Relaxed point defects in Cu2CdSnTe3Se (Cm)

Each is one defect in a periodic cell, named by the atoms that it adds and removes. Nearby atoms may have rearranged, and its site needn't be the most stable one. Unless it was free, the lattice is the bulk crystal's, which may come from another functional.

Ag in place of one Cd atom (AgCd15Cu32Se16Sn16Te48, charge -1), relaxed in r2SCAN+rVV10:
128
Lattice="8.5653 -8.6615 -12.0844 -8.5653 -8.6615 12.0844 -8.7253 -8.6615 -12.0781" pbc="T T T"
Sn -2.153 -17.325 -21.273
Te -2.283 -19.461 -19.487
Te -2.284 -15.185 -19.491
Cu -0.111 -15.042 -18.136
Te -4.364 -12.994 -16.892
Se -0.122 -12.998 -16.854
Se -4.441 -17.323 -16.839
Sn -6.468 -17.323 -15.196
Cd -2.311 -17.317 -15.216
Sn -2.137 -12.971 -15.196
Cd 2.002 -12.99 -15.234
Te -6.572 -19.476 -13.437
Te -6.569 -15.165 -13.442
Te -2.252 -15.132 -13.442
Te -6.581 -10.812 -13.426
Te -2.276 -10.831 -13.421
Te 2.068 -10.82 -13.446
Cu -4.415 -19.608 -12.067
Cu -0.087 -15.278 -12.081
Cu -4.414 -15.022 -12.069
Cu 4.232 -10.946 -12.081
Cu -0.098 -10.71 -12.082
Cu -4.432 -10.904 -12.03
Te -4.325 -17.315 -10.86
Te -0.008 -12.993 -10.858
Te 4.313 -8.665 -10.851
Te -8.637 -21.653 -10.845
Se -4.422 -21.645 -10.777
Se -8.733 -17.32 -10.798
Se -0.083 -17.323 -10.8
Te -8.638 -12.988 -10.848
Se -4.424 -12.976 -10.783
Se 4.244 -12.993 -10.801
Se -8.707 -8.658 -10.788
Se -0.077 -8.663 -10.795
Te -4.38 -8.643 -10.816
Sn -10.755 -17.325 -9.151
Cd -6.602 -17.32 -9.178
Sn -2.112 -17.326 -9.156
Cd -2.292 -12.977 -9.179
Sn 2.214 -12.994 -9.164
Ag -6.615 -8.66 -9.179
Sn -2.144 -8.664 -9.193
Cd 2.042 -8.659 -9.182
Sn -6.439 -21.707 -9.109
Sn -6.44 -12.944 -9.112
Te -10.855 -19.481 -7.397
Te -6.532 -19.499 -7.415
Te -2.211 -19.481 -7.4
Te -10.851 -15.164 -7.402
Te -2.207 -15.167 -7.407
Te -6.531 -15.148 -7.41
Te 2.112 -15.145 -7.402
Te -6.526 -10.771 -7.419
Te -2.204 -10.802 -7.406
Te 2.119 -10.841 -7.406
Te -6.526 -6.551 -7.411
Te -2.205 -6.526 -7.408
Te 2.117 -6.484 -7.4
Cu -8.67 -10.941 -6.05
Cu -4.378 -10.719 -6.053
Cu -8.689 -19.608 -6.037
Cu -4.378 -19.381 -6.04
Cu -4.373 -15.282 -6.038
Cu -8.689 -15.036 -6.036
Cu -0.051 -15.038 -6.035
Cu -0.046 -10.948 -6.042
Cu 4.281 -10.711 -6.045
Cu -4.377 -6.624 -6.041
Cu 4.282 -6.618 -6.042
Cu -0.05 -6.388 -6.043
Te -8.621 -17.321 -4.811
Se -4.367 -17.328 -4.757
Te -12.927 -12.99 -4.807
Se -8.683 -12.978 -4.768
Te -4.295 -12.99 -4.831
Se -0.044 -12.988 -4.753
Te -8.612 -8.66 -4.817
Se -4.359 -8.669 -4.759
Te 0.039 -8.665 -4.818
Te -4.296 -4.344 -4.831
Se -0.047 -4.337 -4.756
Se -13.011 -17.32 -4.749
Sn -15.039 -17.322 -3.101
Cd -10.886 -17.316 -3.118
Sn -6.398 -17.326 -3.119
Cd -2.242 -17.321 -3.132
Sn -10.699 -13.01 -3.111
Cd -6.561 -12.99 -3.147
Sn -2.085 -13.006 -3.124
Cd 2.086 -12.997 -3.135
Sn -6.39 -8.665 -3.125
Cd -2.241 -8.659 -3.139
Sn -2.086 -4.323 -3.124
Cd 2.084 -4.315 -3.137
Te -6.494 -15.169 -1.367
Te -2.168 -15.149 -1.355
Te -10.818 -10.844 -1.362
Te -6.491 -10.817 -1.36
Te -2.164 -10.845 -1.368
Te -6.489 -6.508 -1.367
Te -2.166 -6.48 -1.366
Te -2.168 -2.177 -1.36
Te -15.148 -15.168 -1.345
Te -10.838 -15.147 -1.331
Cu -8.657 -15.282 0.005
Cu -0.021 -15.285 0.025
Cu -12.996 -15.044 0.042
Cu -4.334 -15.047 0.003
Cu -4.327 -10.95 0.003
Cu -8.656 -10.714 0.002
Cu -0.009 -10.714 0.006
Cu -0.007 -6.608 0.008
Cu -4.329 -6.381 -0.001
Cu -0.022 -2.031 0.02
Te -8.573 -12.995 1.227
Te -4.247 -8.663 1.226
Se -4.322 -12.995 1.284
Cd -10.854 -13.007 2.911
Sn -6.352 -12.996 2.921
Cd -2.186 -13.005 2.902
Cd -6.521 -8.658 2.903
Cd -2.186 -4.313 2.902
Te -6.452 -10.84 4.677
Cu -8.614 -10.952 6.05
Cu -4.293 -10.71 6.047
Cu -4.289 -6.614 6.047
Te -8.53 -8.662 7.27

One Se vacancy (Cd8Cu16Se7Sn8Te24), relaxed in r2SCAN+rVV10:
63
Lattice="-8.6453 -8.6615 0.0032 8.6453 -8.6615 -0.0032 -25.8558 0 12.0907" pbc="T T T"
Cu -0.003 -10.666 0.009
Cu -0.003 -6.645 0.007
Cu -4.263 -10.899 0.09
Cu 4.33 -10.872 0.105
Cu -4.264 -6.413 0.09
Cu 4.329 -6.439 0.103
Se -4.321 -12.989 1.293
Te 0.021 -12.902 1.299
Te -4.404 -8.656 1.335
Se -0.018 -8.655 1.321
Te 0.023 -4.408 1.3
Se -4.322 -4.322 1.293
Te 4.653 -8.655 1.356
Sn -10.089 -8.654 2.803
Cd -6.932 -8.656 2.839
Cd 2.237 -8.655 2.842
Sn -6.348 -12.976 2.928
Sn -2.085 -8.654 2.946
Sn -6.35 -4.336 2.927
Cd -2.255 -13.065 2.997
Cd -2.255 -4.245 2.995
Te -10.799 -15.154 4.697
Te -15.124 -10.828 4.659
Te -6.499 -10.807 4.661
Te -10.784 -10.696 4.664
Te -10.783 -6.613 4.666
Te -15.122 -6.484 4.66
Te -6.499 -6.506 4.66
Te -10.8 -2.155 4.697
Cu -12.973 -15.27 6.041
Cu -8.654 -10.942 6.046
Cu -12.969 -10.682 6.016
Cu -12.967 -6.63 6.017
Cu -8.653 -6.366 6.047
Cu -12.974 -2.043 6.042
Cu -17.274 -10.95 6.052
Cu -17.273 -6.357 6.053
Te -12.883 -12.971 7.236
Te -17.191 -8.654 7.246
Te -12.884 -4.342 7.238
Se -17.258 -12.989 7.348
Se -21.622 -8.656 7.334
Se -12.964 -8.657 7.321
Te -8.526 -8.654 7.269
Se -17.258 -4.319 7.348
Cd -19.466 -8.654 8.899
Cd -10.823 -8.655 8.907
Sn -19.314 -13.007 8.953
Cd -15.129 -13.025 8.957
Sn -23.63 -8.656 9.006
Sn -14.991 -8.656 8.95
Sn -19.314 -4.302 8.952
Cd -15.13 -4.285 8.959
Te -23.6 -15.16 10.72
Te -28.013 -10.805 10.729
Te -19.436 -10.829 10.695
Te -28.014 -6.504 10.729
Te -19.435 -6.479 10.696
Te -23.601 -2.153 10.72
Te -23.667 -10.795 10.782
Te -23.667 -6.516 10.78
Cu -25.831 -14.71 11.671
Cu -25.833 -2.599 11.672
